Relaxed point defects in Ca3BSbO3 (P63/mmc)

Each is one defect in a periodic cell, named by the atoms that it adds and removes. Nearby atoms may have rearranged, and its site needn't be the most stable one. Unless it was free, the lattice is the bulk crystal's, which may come from another functional.

N in place of one O atom (B8Ca24NO23Sb8, charge -1), loosely relaxed in r2SCAN:
64
Lattice="10.264 0 0 5.132 8.8889 0 0 0 12.7812" pbc="T T T"
Ca 2.553 1.482 1.457
Ca 7.706 1.481 1.455
Ca 5.131 5.892 1.473
Ca 10.261 5.887 1.49
Ca 10.26 0.034 3.195
O 9.075 2.195 3.192
O 11.443 2.187 3.192
O 3.937 2.267 3.19
O 6.313 2.26 3.191
B 5.127 2.958 3.192
B 10.261 2.961 3.192
O 5.13 4.327 3.191
Ca 7.822 4.423 3.193
N 10.262 4.353 3.191
Ca 12.699 4.424 3.201
O 6.501 6.727 3.192
O 14.013 6.716 3.191
O 8.881 6.777 3.191
O 11.632 6.783 3.19
B 7.68 7.429 3.192
B 12.837 7.426 3.192
O 7.668 8.801 3.191
O 12.857 8.798 3.191
Ca 10.256 8.878 3.201
Ca 2.556 1.489 4.927
Ca 7.7 1.486 4.931
Ca 5.125 5.897 4.912
Ca 10.262 5.896 4.897
Sb 5.131 0.005 6.4
Sb 2.578 4.446 6.413
Sb 7.685 4.444 6.415
Sb 5.129 8.882 6.405
Ca 5.135 2.964 7.826
Ca 10.267 2.97 7.824
Ca 7.701 7.402 7.825
Ca 12.832 7.404 7.823
Ca 0.003 0 9.595
Ca 5.136 0.006 9.581
O 2.571 0.109 9.583
O 7.703 0.109 9.583
B 2.571 1.484 9.583
B 7.701 1.484 9.583
O 1.38 2.171 9.582
O 3.762 2.171 9.583
O 6.51 2.171 9.583
O 8.892 2.17 9.582
Ca 2.576 4.445 9.588
Ca 7.694 4.445 9.59
O 5.136 4.553 9.581
O 10.269 4.556 9.583
B 5.135 5.928 9.582
B 10.269 5.931 9.583
O 3.946 6.619 9.581
O 6.325 6.617 9.582
O 9.078 6.618 9.583
O 11.46 6.618 9.584
Ca 5.134 2.975 11.338
Ca 10.264 2.973 11.339
Ca 7.695 7.406 11.341
Ca 12.839 7.406 11.341
Sb 5.129 0.007 12.777
Sb 2.581 4.445 12.759
Sb 7.687 4.447 12.756
Sb 5.13 8.882 12.757

N in place of one O atom (B8Ca24NO23Sb8, charge +1), relaxed in r2SCAN:
64
Lattice="10.264 0 0 5.132 8.8889 0 0 0 12.7812" pbc="T T T"
Sb 0.008 0.012 0.05
Sb 5.12 0.015 0.016
Ca 10.38 5.866 1.299
Ca 2.538 1.556 1.401
Ca 7.649 1.554 1.351
Ca 5.06 5.943 1.354
Ca 5.288 0.115 3.187
Ca 9.972 0.184 3.194
O 11.354 2.115 3.195
O 3.838 2.315 3.193
O 6.217 2.283 3.195
O 8.971 2.381 3.194
B 5.028 2.989 3.194
B 10.231 2.952 3.194
Ca 7.452 4.283 3.197
O 5.051 4.371 3.193
N 10.517 4.356 3.195
Ca 12.855 4.558 3.204
O 9.374 5.297 3.194
O 6.598 6.584 3.194
O 11.602 6.844 3.193
O 14.009 6.805 3.194
B 12.804 7.49 3.194
B 7.4 7.552 3.195
O 8.06 8.62 3.194
O 12.812 8.877 3.194
Ca 2.537 1.563 4.988
Ca 7.651 1.558 5.038
Ca 5.059 5.941 5.032
Ca 10.387 5.862 5.091
Sb 0.011 0.01 6.341
Sb 5.119 0.013 6.372
Sb 2.613 4.444 6.415
Sb 7.667 4.481 6.399
Ca 5.149 2.972 7.848
Ca 10.265 2.987 7.849
Ca 7.709 7.422 7.835
Ca 12.837 7.426 7.848
Ca 0.024 0.01 9.584
Ca 5.131 0.018 9.587
O 2.564 0.124 9.586
O 7.721 0.122 9.585
B 2.573 1.499 9.585
B 7.712 1.497 9.585
O 1.384 2.191 9.585
O 3.767 2.179 9.585
O 6.52 2.178 9.585
O 8.904 2.182 9.585
Ca 2.586 4.461 9.587
Ca 7.692 4.471 9.588
O 5.144 4.571 9.584
O 10.269 4.571 9.586
B 5.144 5.945 9.584
B 10.272 5.946 9.585
O 3.953 6.634 9.584
O 6.33 6.641 9.583
O 9.084 6.638 9.585
O 11.464 6.632 9.585
Ca 5.147 2.975 11.322
Ca 10.263 2.988 11.321
Ca 7.708 7.423 11.335
Ca 12.835 7.429 11.322
Sb 2.619 4.442 12.743
Sb 7.666 4.48 12.763

N in place of one O atom (B8Ca24NO23Sb8, atomic moments summing to 0.5 μB), loosely relaxed in r2SCAN:
64
Lattice="10.264 0 0 5.132 8.8889 0 0 0 12.7812" pbc="T T T"
Sb 5.124 0.022 0.004
Sb 10.241 0.032 0.002
Ca 10.336 5.885 1.346
Ca 2.522 1.501 1.441
Ca 7.682 1.545 1.409
Ca 5.109 5.976 1.395
B 7.678 7.443 3.149
Ca 10.127 0.024 3.197
Ca 5.168 0.09 3.197
O 11.342 2.02 3.195
O 6.216 2.283 3.193
O 3.833 2.351 3.193
O 8.978 2.373 3.193
B 10.259 2.889 3.198
B 5.035 2.998 3.194
N 10.593 4.273 3.204
O 5.069 4.38 3.194
Ca 7.45 4.357 3.191
Ca 2.632 4.558 3.208
O 9.441 5.172 3.203
O 6.53 6.753 3.182
O 13.965 6.77 3.194
O 11.562 6.86 3.195
B 12.779 7.487 3.194
O 7.876 8.756 3.193
O 12.83 8.864 3.192
Ca 2.519 1.504 4.948
Ca 7.679 1.546 4.978
Ca 5.108 5.984 4.989
Ca 10.356 5.881 5.058
Sb 5.123 0.016 6.391
Sb 10.243 0.033 6.392
Sb 2.627 4.455 6.417
Sb 7.67 4.482 6.411
Ca 5.135 2.983 7.84
Ca 10.263 2.989 7.842
Ca 7.704 7.428 7.838
Ca 12.835 7.429 7.841
Ca 5.131 0.027 9.575
Ca 10.269 0.024 9.576
O 2.561 0.135 9.587
O 7.709 0.13 9.585
B 2.566 1.51 9.586
B 7.7 1.505 9.585
O 1.377 2.202 9.586
O 3.761 2.188 9.586
O 6.508 2.187 9.585
O 8.892 2.192 9.586
Ca 2.584 4.47 9.586
Ca 7.684 4.471 9.586
O 5.138 4.577 9.586
O 10.264 4.578 9.585
B 5.134 5.951 9.586
B 10.267 5.953 9.586
O 3.944 6.641 9.587
O 6.321 6.645 9.586
O 9.078 6.643 9.587
O 11.457 6.641 9.585
Ca 5.133 2.989 11.329
Ca 10.258 2.999 11.327
Ca 7.701 7.43 11.335
Ca 12.83 7.431 11.329
Sb 2.618 4.455 12.75
Sb 7.671 4.477 12.755
